Relaxed structures from a DFT study of Sc on Rh's site in Rh (Fm-3m)

They can include metastable forms and reference structures, such as a clean host or a free molecule. Learned potentials proposed many of the starting structures, and made any amorphous part.

A periodic cell (Rh215Sc), relaxed in r2SCAN:
216
Lattice="0 11.4064 11.4064 11.4064 0 11.4064 11.4064 11.4064 0" pbc="T T T"
Sc 0 0 0
Rh 1.919 1.919 0
Rh 3.826 3.826 0
Rh 5.703 5.703 0
Rh 7.581 7.581 0
Rh 9.488 9.488 0
Rh 1.919 0 1.919
Rh 0 1.919 1.919
Rh 3.804 1.903 1.903
Rh 1.903 3.804 1.903
Rh 5.706 3.802 1.904
Rh 3.802 5.706 1.904
Rh 7.604 5.701 1.904
Rh 5.701 7.604 1.904
Rh 9.503 7.603 1.903
Rh 7.603 9.503 1.903
Rh 11.406 9.488 1.919
Rh 9.488 11.406 1.919
Rh 3.826 0 3.826
Rh 1.903 1.903 3.804
Rh 5.706 1.904 3.802
Rh 0 3.826 3.826
Rh 3.801 3.801 3.801
Rh 7.604 3.802 3.802
Rh 1.904 5.706 3.802
Rh 5.703 5.703 3.803
Rh 9.502 5.701 3.802
Rh 3.802 7.604 3.802
Rh 7.606 7.606 3.801
Rh 11.406 7.581 3.826
Rh 5.701 9.502 3.802
Rh 9.503 9.503 3.804
Rh 7.581 11.406 3.826
Rh 11.406 11.406 3.787
Rh 5.703 0 5.703
Rh 3.802 1.904 5.706
Rh 7.604 1.904 5.701
Rh 1.904 3.802 5.706
Rh 5.703 3.803 5.703
Rh 9.502 3.802 5.701
Rh 0 5.703 5.703
Rh 3.803 5.703 5.703
Rh 7.603 5.703 5.703
Rh 11.406 5.703 5.703
Rh 1.904 7.604 5.701
Rh 5.703 7.603 5.703
Rh 9.502 7.604 5.706
Rh 13.31 7.604 5.706
Rh 3.802 9.502 5.701
Rh 7.604 9.502 5.706
Rh 11.406 9.506 5.701
Rh 15.208 9.502 5.706
Rh 5.703 11.406 5.703
Rh 9.506 11.406 5.701
Rh 13.307 11.406 5.701
Rh 7.604 13.31 5.706
Rh 11.406 13.307 5.701
Rh 9.502 15.208 5.706
Rh 7.581 0 7.581
Rh 5.701 1.904 7.604
Rh 9.503 1.903 7.603
Rh 3.802 3.802 7.604
Rh 7.606 3.801 7.606
Rh 11.406 3.826 7.581
Rh 1.904 5.701 7.604
Rh 5.703 5.703 7.603
Rh 9.502 5.706 7.604
Rh 13.31 5.706 7.604
Rh 0 7.581 7.581
Rh 3.801 7.606 7.606
Rh 7.604 7.604 7.604
Rh 11.406 7.606 7.606
Rh 15.209 7.604 7.604
Rh 1.903 9.503 7.603
Rh 5.706 9.502 7.604
Rh 9.506 9.506 7.605
Rh 13.307 9.506 7.605
Rh 17.107 9.502 7.604
Rh 3.826 11.406 7.581
Rh 7.606 11.406 7.606
Rh 11.406 11.406 7.605
Rh 15.207 11.406 7.606
Rh 5.706 13.31 7.604
Rh 9.506 13.307 7.605
Rh 13.307 13.307 7.605
Rh 7.604 15.209 7.604
Rh 11.406 15.207 7.606
Rh 9.502 17.107 7.604
Rh 9.488 0 9.488
Rh 7.603 1.903 9.503
Rh 11.406 1.919 9.488
Rh 5.701 3.802 9.502
Rh 9.503 3.804 9.503
Rh 3.802 5.701 9.502
Rh 7.604 5.706 9.502
Rh 11.406 5.701 9.506
Rh 15.208 5.706 9.502
Rh 1.903 7.603 9.503
Rh 5.706 7.604 9.502
Rh 9.506 7.605 9.506
Rh 13.307 7.605 9.506
Rh 17.107 7.604 9.502
Rh 0 9.488 9.488
Rh 3.804 9.503 9.503
Rh 7.605 9.506 9.506
Rh 11.406 9.505 9.505
Rh 15.208 9.506 9.506
Rh 1.919 11.406 9.488
Rh 5.701 11.406 9.506
Rh 9.505 11.406 9.505
Rh 13.307 11.406 9.505
Rh 17.112 11.406 9.506
Rh 7.605 13.307 9.506
Rh 11.406 13.307 9.505
Rh 15.208 13.307 9.506
Rh 5.706 15.208 9.502
Rh 9.506 15.208 9.506
Rh 13.307 15.208 9.506
Rh 7.604 17.107 9.502
Rh 11.406 17.112 9.506
Rh 9.488 1.919 11.406
Rh 7.581 3.826 11.406
Rh 11.406 3.787 11.406
Rh 5.703 5.703 11.406
Rh 9.506 5.701 11.406
Rh 13.307 5.701 11.406
Rh 3.826 7.581 11.406
Rh 7.606 7.606 11.406
Rh 11.406 7.605 11.406
Rh 15.207 7.606 11.406
Rh 1.919 9.488 11.406
Rh 5.701 9.506 11.406
Rh 9.505 9.505 11.406
Rh 13.307 9.505 11.406
Rh 17.112 9.506 11.406
Rh 3.787 11.406 11.406
Rh 7.605 11.406 11.406
Rh 11.406 11.406 11.406
Rh 15.208 11.406 11.406
Rh 19.026 11.406 11.406
Rh 5.701 13.307 11.406
Rh 9.505 13.307 11.406
Rh 13.307 13.307 11.406
Rh 17.112 13.307 11.406
Rh 7.606 15.207 11.406
Rh 11.406 15.208 11.406
Rh 15.207 15.207 11.406
Rh 9.506 17.112 11.406
Rh 13.307 17.112 11.406
Rh 11.406 19.026 11.406
Rh 7.604 5.706 13.31
Rh 11.406 5.701 13.307
Rh 5.706 7.604 13.31
Rh 9.506 7.605 13.307
Rh 13.307 7.605 13.307
Rh 7.605 9.506 13.307
Rh 11.406 9.505 13.307
Rh 15.208 9.506 13.307
Rh 5.701 11.406 13.307
Rh 9.505 11.406 13.307
Rh 13.307 11.406 13.307
Rh 17.112 11.406 13.307
Rh 7.605 13.307 13.307
Rh 11.406 13.307 13.307
Rh 15.208 13.307 13.307
Rh 19.009 13.309 13.309
Rh 9.506 15.208 13.307
Rh 13.307 15.208 13.307
Rh 17.107 15.208 13.31
Rh 20.91 15.21 13.309
Rh 11.406 17.112 13.307
Rh 15.208 17.107 13.31
Rh 13.309 19.009 13.309
Rh 15.21 20.91 13.309
Rh 9.502 5.706 15.208
Rh 7.604 7.604 15.209
Rh 11.406 7.606 15.207
Rh 5.706 9.502 15.208
Rh 9.506 9.506 15.208
Rh 13.307 9.506 15.208
Rh 7.606 11.406 15.207
Rh 11.406 11.406 15.208
Rh 15.207 11.406 15.207
Rh 9.506 13.307 15.208
Rh 13.307 13.307 15.208
Rh 17.107 13.31 15.208
Rh 20.91 13.309 15.21
Rh 11.406 15.207 15.207
Rh 15.209 15.209 15.209
Rh 19.012 15.207 15.207
Rh 13.31 17.107 15.208
Rh 17.11 17.11 15.21
Rh 15.207 19.012 15.207
Rh 13.309 20.91 15.21
Rh 9.502 7.604 17.107
Rh 7.604 9.502 17.107
Rh 11.406 9.506 17.112
Rh 9.506 11.406 17.112
Rh 13.307 11.406 17.112
Rh 11.406 13.307 17.112
Rh 15.208 13.31 17.107
Rh 13.31 15.208 17.107
Rh 17.11 15.21 17.11
Rh 15.21 17.11 17.11
Rh 19.009 17.11 17.11
Rh 17.11 19.009 17.11
Rh 11.406 11.406 19.026
Rh 13.309 13.309 19.009
Rh 15.207 15.207 19.012
Rh 17.11 17.11 19.009
Rh 19.012 19.012 19.012
Rh 20.91 20.91 19.009
Rh 15.21 13.309 20.91
Rh 13.309 15.21 20.91
Rh 20.91 19.009 20.91
Rh 19.009 20.91 20.91
